Relaxed point defects in CSc2N3HfZr (R3m)

Each is one defect in a periodic cell, named by the atoms that it adds and removes. Nearby atoms may have rearranged, and its site needn't be the most stable one. Unless it was free, the lattice is the bulk crystal's, which may come from another functional.

Cu in place of one Sc atom (C9CuHf9N27Sc17Zr9), relaxed in r2SCAN:
72
Lattice="1.6125 0.931 10.5231 -11.2875 -0.931 -10.5231 -17.7375 -10.2408 -21.0462" pbc="T T T"
Sc -24.19 -10.247 -25.092
Zr -22.574 -9.313 -22.443
Hf -20.964 -8.378 -19.772
Hf -17.737 -8.405 -19.726
N -19.419 -9.269 -18.517
N -16.056 -9.27 -18.518
N -22.576 -9.309 -18.448
N -17.738 -6.529 -18.434
Sc -19.332 -7.481 -17.122
Sc -16.143 -7.481 -17.121
N -20.955 -8.384 -15.857
N -14.52 -8.383 -15.855
N -16.124 -5.586 -15.852
N -17.737 -8.301 -15.795
Sc -19.336 -9.318 -14.584
Sc -16.138 -9.317 -14.58
Sc -17.736 -6.522 -14.567
Sc -14.52 -6.516 -14.569
N -19.355 -7.444 -13.255
N -16.118 -7.444 -13.252
N -12.9 -7.448 -13.272
N -14.513 -4.662 -13.253
Zr -17.738 -8.378 -11.901
Zr -14.514 -8.38 -11.905
Zr -16.125 -5.589 -11.895
Zr -12.903 -5.584 -11.92
C -11.288 -6.517 -10.571
C -12.904 -3.723 -10.55
C -17.734 -6.515 -10.549
C -14.515 -6.514 -10.55
Hf -12.898 -7.447 -9.249
Hf -14.506 -4.657 -9.24
Hf -11.288 -4.657 -9.249
Hf -8.067 -4.657 -9.239
Hf -9.698 -1.848 -9.203
N -11.287 -2.873 -7.994
N -12.9 -5.587 -7.925
N -9.677 -5.587 -7.922
N -8.073 -2.787 -7.911
Sc -11.287 -6.516 -6.611
Sc -12.879 -3.691 -6.597
Sc -9.695 -3.692 -6.598
Sc -6.45 -3.724 -6.585
Sc -8.1 -0.93 -6.598
N -8.062 -4.655 -5.33
N -11.288 -4.646 -5.334
N -9.607 -1.901 -5.272
N -6.45 -1.861 -5.329
Sc -11.287 -2.777 -4.061
Sc -9.671 -5.583 -4.049
Sc -8.066 -2.789 -4.044
Sc -4.834 -2.791 -4.042
N -9.675 -3.73 -2.732
N -6.449 -3.723 -2.723
N -8.056 -0.927 -2.729
N -4.843 -0.928 -2.73
Zr -8.061 -4.654 -1.39
Zr -9.675 -1.863 -1.377
Zr -6.453 -1.86 -1.371
Zr -3.224 -1.862 -1.374
C -8.06 -2.791 -0.026
C -4.837 -2.793 -0.015
C -6.449 -0.004 -0.027
C -3.226 -0.004 -0.027
Hf -4.836 -0.924 1.283
Hf -1.589 -0.918 1.317
N -3.216 -1.857 2.611
Sc -3.186 0.001 3.926
Cu 0.002 0.001 4.417
N -1.68 -0.97 5.251
N 0.001 0.001 7.785
C 1.612 0.931 10.513

Cu in place of one Hf atom (C9CuHf8N27Sc18Zr9), relaxed in r2SCAN:
72
Lattice="1.6125 0.931 10.5231 -11.2875 -0.931 -10.5231 -17.7375 -10.2408 -21.0462" pbc="T T T"
Sc -24.178 -10.247 -25.09
Zr -22.566 -9.312 -22.412
C -21.008 -10.21 -21.103
Hf -20.929 -8.408 -19.735
Hf -17.763 -8.409 -19.736
N -22.559 -9.316 -18.434
N -16.134 -9.315 -18.433
N -17.735 -6.514 -18.428
N -19.347 -9.181 -18.348
Sc -19.346 -7.442 -17.095
Sc -16.128 -7.443 -17.109
N -20.968 -8.372 -15.823
N -17.726 -8.373 -15.824
N -14.508 -8.376 -15.845
N -16.12 -5.593 -15.822
Sc -19.347 -9.307 -14.561
Sc -16.128 -9.312 -14.564
Sc -14.513 -6.505 -14.567
Sc -17.731 -6.515 -14.543
N -14.513 -4.653 -13.253
N -19.346 -7.445 -13.244
N -16.12 -7.442 -13.245
N -12.897 -7.446 -13.237
Zr -17.735 -8.379 -11.89
Zr -14.516 -8.381 -11.892
Zr -16.121 -5.584 -11.884
Zr -12.898 -5.577 -11.889
C -16.073 -9.28 -10.58
C -12.896 -3.779 -10.58
C -17.734 -6.524 -10.527
C -14.513 -6.512 -10.525
C -11.28 -6.513 -10.525
Hf -12.896 -7.445 -9.236
Hf -8.059 -4.653 -9.216
Hf -14.495 -4.611 -9.212
Hf -11.296 -4.612 -9.212
Hf -9.714 -1.869 -9.213
N -12.897 -5.569 -7.911
N -9.67 -5.583 -7.906
N -8.059 -2.792 -7.905
N -11.174 -2.855 -7.825
Sc -11.278 -6.511 -6.584
Sc -12.895 -3.682 -6.637
Sc -9.667 -3.723 -6.572
Sc -6.451 -3.724 -6.573
Sc -8.06 -0.936 -6.586
N -11.284 -4.663 -5.3
N -8.059 -4.653 -5.274
N -9.664 -1.855 -5.301
N -6.454 -1.855 -5.299
Sc -9.671 -5.584 -4.026
Sc -11.283 -2.792 -4.038
Sc -8.058 -2.789 -4.02
Sc -4.837 -2.792 -4.035
N -9.67 -3.722 -2.721
N -6.444 -3.72 -2.716
N -8.055 -0.929 -2.722
N -4.836 -0.932 -2.73
Zr -8.06 -4.654 -1.358
Zr -9.674 -1.86 -1.367
Zr -6.446 -1.859 -1.361
Zr -3.222 -1.86 -1.372
C -8.067 -2.786 -0.004
C -4.826 -2.786 -0.005
C -6.447 -0.003 -0.002
Cu -1.612 -0.931 0.685
Hf -4.79 -0.938 1.311
N -3.331 -1.923 2.698
Sc -3.186 -0.017 3.886
Sc -0.03 -0.017 3.888
N -1.609 -0.929 5.19
N 0.002 0.001 7.794

Cu in place of one Zr atom (C9CuHf9N27Sc18Zr8), relaxed in r2SCAN:
72
Lattice="1.6125 0.931 10.5231 -11.2875 -0.931 -10.5231 -17.7375 -10.2408 -21.0462" pbc="T T T"
Sc -24.192 -10.239 -25.095
Zr -22.559 -9.355 -22.443
C -20.962 -10.194 -21.03
Hf -20.961 -8.385 -19.768
Hf -17.739 -8.379 -19.774
N -16.128 -9.311 -18.453
N -22.578 -9.308 -18.445
N -19.345 -9.308 -18.437
N -17.74 -6.522 -18.444
Sc -19.345 -7.457 -17.101
Sc -16.128 -7.447 -17.124
N -20.963 -8.37 -15.865
N -17.737 -8.371 -15.866
N -14.512 -8.379 -15.888
N -16.132 -5.591 -15.865
Sc -16.121 -9.308 -14.571
Sc -17.731 -6.519 -14.556
Sc -14.513 -6.521 -14.572
Sc -19.351 -9.349 -14.513
N -19.349 -7.464 -13.256
N -16.126 -7.447 -13.26
N -12.9 -7.448 -13.26
N -14.512 -4.77 -13.341
Zr -17.756 -8.425 -11.92
Zr -14.513 -8.379 -11.919
Zr -16.095 -5.548 -11.919
Zr -12.931 -5.549 -11.92
C -17.733 -6.52 -10.557
C -14.513 -6.507 -10.552
C -11.292 -6.519 -10.557
C -12.86 -3.747 -10.507
Hf -12.898 -7.447 -9.254
Hf -9.676 -1.863 -9.251
Hf -14.512 -4.653 -9.242
Hf -11.293 -4.651 -9.245
Hf -8.056 -4.651 -9.241
N -12.9 -5.589 -7.922
N -9.674 -5.585 -7.931
N -11.284 -2.79 -7.914
N -8.068 -2.792 -7.92
Sc -11.288 -6.517 -6.596
Sc -12.9 -3.725 -6.584
Sc -9.681 -3.715 -6.578
Sc -6.444 -3.72 -6.58
Sc -8.064 -0.934 -6.601
N -11.28 -4.659 -5.342
N -8.063 -4.655 -5.321
N -9.668 -1.866 -5.343
N -6.458 -1.866 -5.342
Sc -9.681 -5.589 -4.035
Sc -11.322 -2.774 -3.99
Sc -8.062 -2.786 -4.033
Sc -4.805 -2.774 -3.991
N -4.937 -0.873 -2.817
N -9.689 -3.715 -2.733
N -6.436 -3.716 -2.735
N -8.062 -0.932 -2.737
Zr -8.063 -4.655 -1.375
Zr -9.724 -1.855 -1.397
Zr -6.402 -1.854 -1.396
Cu -3.222 -1.86 -0.76
C -8.063 -2.787 -0.034
C -4.877 -2.816 0.015
C -6.441 -0.006 -0.029
Hf -4.835 -0.931 1.281
Hf -1.612 -0.93 1.285
N -3.224 -1.861 2.611
Sc -3.226 0 3.939
Sc 0.002 0.001 3.935
N -1.612 -0.931 5.21
N 0.1 0.058 7.706
C 1.604 0.926 10.496

Cu in place of one C atom (C8CuHf9N27Sc18Zr9), relaxed in r2SCAN:
72
Lattice="1.6125 0.931 10.5231 -11.2875 -0.931 -10.5231 -17.7375 -10.2408 -21.0462" pbc="T T T"
Sc -24.181 -10.252 -25.09
Zr -22.575 -9.317 -22.409
Hf -20.958 -8.38 -19.757
Hf -17.739 -8.262 -19.659
N -22.576 -9.305 -18.432
N -19.371 -9.298 -18.402
N -16.103 -9.297 -18.399
N -17.737 -6.51 -18.414
Sc -16.109 -7.451 -17.097
Sc -19.365 -7.449 -17.093
N -20.967 -8.379 -15.848
N -17.737 -8.379 -15.847
N -14.508 -8.376 -15.844
N -16.124 -5.581 -15.845
Sc -19.354 -9.324 -14.568
Sc -16.129 -9.312 -14.551
Sc -17.73 -6.505 -14.573
Sc -14.519 -6.505 -14.566
N -19.358 -7.444 -13.283
N -16.125 -7.422 -13.293
N -12.892 -7.443 -13.279
N -14.517 -4.651 -13.257
Zr -17.834 -8.321 -12
Zr -14.416 -8.323 -11.999
Zr -16.126 -5.59 -11.899
Zr -12.906 -5.583 -11.886
Cu -16.125 -9.31 -10.567
C -17.735 -6.519 -10.534
C -14.516 -6.521 -10.534
C -11.287 -6.517 -10.533
C -12.899 -3.719 -10.535
Hf -14.505 -4.659 -9.251
Hf -8.069 -4.659 -9.251
Hf -12.902 -7.449 -9.232
Hf -11.287 -4.65 -9.234
Hf -9.574 -1.921 -9.136
N -12.897 -5.589 -7.909
N -9.68 -5.588 -7.91
N -11.288 -2.818 -7.879
N -8.056 -2.796 -7.891
Sc -11.288 -6.517 -6.592
Sc -12.893 -3.737 -6.576
Sc -9.683 -3.736 -6.57
Sc -6.449 -3.723 -6.592
Sc -8.058 -0.916 -6.574
N -11.29 -4.659 -5.324
N -8.062 -4.654 -5.324
N -9.675 -1.861 -5.323
N -6.445 -1.863 -5.322
Sc -8.049 -2.792 -4.05
Sc -9.676 -5.586 -4.03
Sc -11.302 -2.789 -4.045
Sc -4.838 -2.793 -4.029
N -9.676 -3.733 -2.76
N -8.04 -0.944 -2.77
N -6.445 -3.721 -2.734
N -4.836 -0.936 -2.734
Zr -9.674 -1.975 -1.477
Zr -8.057 -4.652 -1.363
Zr -6.454 -1.86 -1.376
Zr -3.223 -1.861 -1.377
C -8.063 -2.789 -0.011
C -4.838 -2.793 -0.022
C -6.455 -0.001 -0.011
C -3.22 -0.001 -0.012
Hf -4.837 -0.922 1.272
Hf -1.712 -0.989 1.386
N -3.231 -1.865 2.629
Sc -3.232 0.012 3.948
Sc 0.003 0.002 3.927
N -1.618 -0.934 5.199
N -0.022 -0.013 7.751

Cu in place of one N atom (C9CuHf9N26Sc18Zr9), relaxed in r2SCAN:
72
Lattice="1.6125 0.931 10.5231 -11.2875 -0.931 -10.5231 -17.7375 -10.2408 -21.0462" pbc="T T T"
Sc -24.189 -10.251 -25.065
Zr -22.572 -9.311 -22.419
C -24.189 -10.236 -21.058
C -20.968 -10.237 -21.041
C -17.729 -10.236 -21.035
C -19.35 -7.438 -21.038
Hf -20.97 -8.38 -19.745
Hf -17.728 -8.383 -19.745
N -22.579 -9.311 -18.433
N -19.351 -9.309 -18.429
N -16.121 -9.308 -18.43
N -17.735 -6.515 -18.421
Sc -19.343 -7.429 -17.135
Sc -16.133 -7.429 -17.135
N -20.981 -8.37 -15.861
N -17.737 -8.366 -15.862
N -14.494 -8.368 -15.859
N -16.128 -5.583 -15.849
Sc -19.49 -9.228 -14.655
Sc -15.987 -9.23 -14.658
Sc -17.739 -6.525 -14.554
Sc -14.522 -6.513 -14.542
N -19.363 -7.431 -13.265
N -16.11 -7.43 -13.264
N -14.521 -4.674 -13.264
N -12.898 -7.447 -13.249
Zr -14.515 -8.38 -11.897
Zr -16.123 -5.588 -11.901
Zr -12.9 -5.583 -11.896
Zr -17.739 -8.262 -11.814
C -14.509 -6.52 -10.535
C -11.291 -6.519 -10.534
C -12.9 -3.731 -10.518
C -9.666 -3.729 -10.515
Hf -12.9 -7.448 -9.242
Hf -14.508 -4.661 -9.225
Hf -11.292 -4.661 -9.222
Hf -8.062 -4.654 -9.228
Hf -9.674 -1.852 -9.222
N -12.903 -5.589 -7.91
N -9.676 -5.586 -7.899
N -11.288 -2.794 -7.905
N -8.06 -2.792 -7.898
Sc -11.287 -6.516 -6.601
Sc -12.919 -3.723 -6.61
Sc -9.655 -3.727 -6.612
Sc -6.451 -3.724 -6.578
Sc -8.05 -0.947 -6.612
N -11.289 -4.675 -5.338
N -8.058 -4.653 -5.325
N -9.664 -1.868 -5.338
N -6.449 -1.866 -5.326
Sc -11.287 -2.955 -4.132
Sc -9.667 -5.581 -4.016
Sc -8.07 -2.79 -4.031
Sc -4.832 -2.79 -4.032
N -9.667 -3.744 -2.742
N -6.449 -3.723 -2.731
N -8.04 -0.927 -2.741
N -4.858 -0.929 -2.741
Zr -8.066 -4.657 -1.379
Zr -6.451 -1.859 -1.378
Zr -9.574 -1.921 -1.291
Zr -3.324 -1.919 -1.292
C -4.847 -2.798 0.003
Hf -4.841 -0.924 1.299
Hf -1.608 -0.928 1.286
N -3.228 -1.864 2.615
Sc -3.234 -0.017 3.913
Sc -0.003 -0.002 3.959
N -1.627 -0.939 5.178
Cu 0.001 0.001 7.726
